Relaxed structures from a DFT study of these cases:
- bis(cyclopentadienyl)ruthenium adsorbed on a full inhibitor layer of pyridine (bound by pyridine → C5H4N* + ½ H2; 4.7 per nm²) on bare Cu(111)
- the reaction RuCp2 → C10H9Ru* + H* (by C-H scission; RuCp2 = bis(cyclopentadienyl)ruthenium) at a full inhibitor layer of pyridine (bound by pyridine → C5H4N* + ½ H2; 4.7 per nm²) on bare Cu(111)
- the reaction [C5H4N]* + RuCp2 → C5H5* + [C5H4N]Ru(C5H5)* (RuCp2 = bis(cyclopentadienyl)ruthenium) at a full inhibitor layer of pyridine (bound by pyridine → C5H4N* + ½ H2; 4.7 per nm²) on bare Cu(111)
- bis(cyclopentadienyl)ruthenium adsorbed on a full inhibitor layer of pyridine (bound by pyridine → C5H4N* + ½ H2; 4.7 per nm²), less one molecule per cell, on bare Cu(111)
- the reaction RuCp2 → C10H9Ru* + H* (by C-H scission; RuCp2 = bis(cyclopentadienyl)ruthenium) at a full inhibitor layer of pyridine (bound by pyridine → C5H4N* + ½ H2; 4.7 per nm²), less one molecule per cell, on bare Cu(111)

They can include metastable forms and reference structures, such as a clean host or a free molecule. Learned potentials proposed many of the starting structures, and made any amorphous part.

A slab (C40Cu108H34N6Ru), relaxed in r2SCAN+rVV10 with the first 54 atoms held:
189
Lattice="13.0813 0 0 -6.5407 11.3288 0 0 0 27.5" pbc="T T F"
Cu 2.907 0 6
Cu 7.267 0 6
Cu 11.628 0 6
Cu 0.727 1.259 6
Cu 5.087 1.259 6
Cu 9.448 1.259 6
Cu -1.454 2.518 6
Cu 2.907 2.518 6
Cu 7.267 2.518 6
Cu 0.727 3.776 6
Cu 5.087 3.776 6
Cu 9.448 3.776 6
Cu -1.454 5.035 6
Cu 2.907 5.035 6
Cu 7.267 5.035 6
Cu -3.634 6.294 6
Cu 0.727 6.294 6
Cu 5.087 6.294 6
Cu -1.454 7.553 6
Cu 2.907 7.553 6
Cu 7.267 7.553 6
Cu -3.634 8.811 6
Cu 0.727 8.811 6
Cu 5.087 8.811 6
Cu -5.814 10.07 6
Cu -1.453 10.07 6
Cu 2.907 10.07 6
Cu 1.454 0 8.055
Cu 5.814 0 8.055
Cu 10.174 0 8.055
Cu -0.727 1.259 8.055
Cu 3.634 1.259 8.055
Cu 7.994 1.259 8.055
Cu 1.454 2.518 8.055
Cu 5.814 2.518 8.055
Cu 10.174 2.518 8.055
Cu -0.727 3.776 8.055
Cu 3.634 3.776 8.055
Cu 7.994 3.776 8.055
Cu -2.907 5.035 8.055
Cu 1.454 5.035 8.055
Cu 5.814 5.035 8.055
Cu -0.727 6.294 8.055
Cu 3.634 6.294 8.055
Cu 7.994 6.294 8.055
Cu -2.907 7.553 8.055
Cu 1.454 7.553 8.055
Cu 5.814 7.553 8.055
Cu -5.087 8.811 8.055
Cu -0.727 8.811 8.055
Cu 3.634 8.811 8.055
Cu -2.907 10.07 8.055
Cu 1.454 10.07 8.055
Cu 5.814 10.07 8.055
Cu 2.174 1.244 10.045
Cu 8.704 7.534 10.049
Cu -0.003 0.006 10.097
Cu 8.72 0.01 10.143
Cu 6.553 1.239 10.055
Cu 10.911 1.245 10.148
Cu 4.36 2.484 10.139
Cu 8.748 2.502 10.102
Cu -2.18 3.777 10.061
Cu 6.521 3.773 10.126
Cu 0.009 5.004 10.115
Cu 4.354 4.998 10.095
Cu 8.702 5.023 10.136
Cu -2.216 6.289 10.094
Cu 2.174 6.272 10.074
Cu -0.006 7.544 10.068
Cu 4.36 7.547 10.104
Cu -2.17 8.817 10.115
Cu 2.173 8.804 10.072
Cu 6.531 8.783 10.136
Cu -4.396 10.05 10.077
Cu -0.015 10.067 10.134
Cu 4.375 10.056 10.116
Cu -2.16 11.308 10.102
Cu -0.008 2.514 10.159
Cu 2.178 3.759 10.153
Cu 6.514 6.273 10.155
Cu 7.297 2.479 12.036
Cu -3.626 11.267 12.039
Cu 5.166 1.185 12.147
Cu 2.919 2.392 12.141
Cu 9.491 3.81 12.136
Cu -1.466 5.106 12.09
Cu 2.864 5.102 12.141
Cu 0.695 6.336 12.121
Cu -1.441 7.541 12.113
Cu 2.842 7.571 12.092
Cu -3.658 8.823 12.065
Cu 0.725 8.789 12.12
Cu 2.895 10.012 12.1
Cu -5.795 10.085 12.147
Cu 11.682 0.009 12.179
Cu 9.452 1.149 12.217
Cu 0.779 1.247 12.156
Cu -1.466 2.616 12.167
Cu 5.061 3.64 12.206
Cu 7.212 4.918 12.201
Cu 5.012 6.262 12.156
Cu -3.617 6.37 12.171
Cu 7.329 7.524 12.175
Cu 5.084 8.7 12.186
Cu 0.736 11.307 12.205
Cu 0.681 3.886 12.264
Cu -1.517 9.958 12.291
C 1.826 2.044 13.801
C 10.249 3.119 13.844
C 4.122 5.564 13.807
C 8.321 6.653 13.835
C 6.233 0.367 13.865
C 5.666 10.607 13.914
N 9.84 1.826 14.047
N 4.482 4.255 14.013
N 5.606 9.243 14.022
N 1.068 3.153 14.084
N 7.609 5.502 14.062
N -1.205 10.696 14.149
H 2.835 0.36 14.655
H 7.321 2.015 14.702
H -2.205 4.926 14.832
H 3.32 7.318 14.753
H -3.714 8.265 14.778
C 2.253 1.247 14.875
C 6.632 1.207 14.92
C 3.648 6.294 14.913
H -0.598 1.091 15.024
C 10.558 3.896 14.973
C 8.804 7.354 14.954
C 12.443 0.011 15.084
H 5.838 7.533 15.148
C 4.356 3.682 15.213
H -0.754 8.217 15.209
C 5.847 8.616 15.177
H 9.469 0.257 15.312
C 9.758 1.301 15.268
H 4.599 2.631 15.263
C 0.71 3.442 15.336
C 7.385 5.052 15.295
H 6.828 4.127 15.374
H 1.071 6.317 15.438
C -1.7 10.543 15.378
H 0.076 4.308 15.462
H -2.437 9.755 15.503
C -0.591 7.633 16.103
C 6.154 1.02 16.209
C 1.922 1.568 16.182
C 3.595 5.727 16.176
C 0.388 6.608 16.222
C 8.563 6.898 16.241
C 10.429 3.367 16.252
C 3.949 4.39 16.33
C 6.074 10.702 16.303
C 5.229 0.009 16.446
C 10.025 2.045 16.409
C 1.118 2.676 16.419
C 7.836 5.726 16.421
C 6.077 9.313 16.351
H 3.42 8.827 16.545
H 1.484 10.695 16.495
H 2.268 0.947 17.002
H 6.49 1.665 17.016
H 3.232 6.309 17.017
H 10.649 3.985 17.118
H -4.147 7.447 17.098
H 6.222 11.286 17.207
H 3.883 3.889 17.289
C -1.288 7.724 17.348
H 6.239 8.772 17.275
C 1.748 10.081 17.339
H 9.932 1.584 17.385
H 0.801 2.946 17.419
H 7.629 5.329 17.407
C 2.761 9.075 17.362
H -1.722 11.157 17.432
C 0.297 6.051 17.537
H -2.08 8.417 17.588
Ru 0.815 8.154 17.698
H 0.909 5.255 17.931
C -0.746 6.738 18.235
C 1.116 10.103 18.621
C 2.752 8.471 18.657
H 0.314 10.759 18.922
H 3.405 7.681 18.996
H -1.067 6.548 19.248
C 1.734 9.105 19.435
H 1.483 8.875 20.459
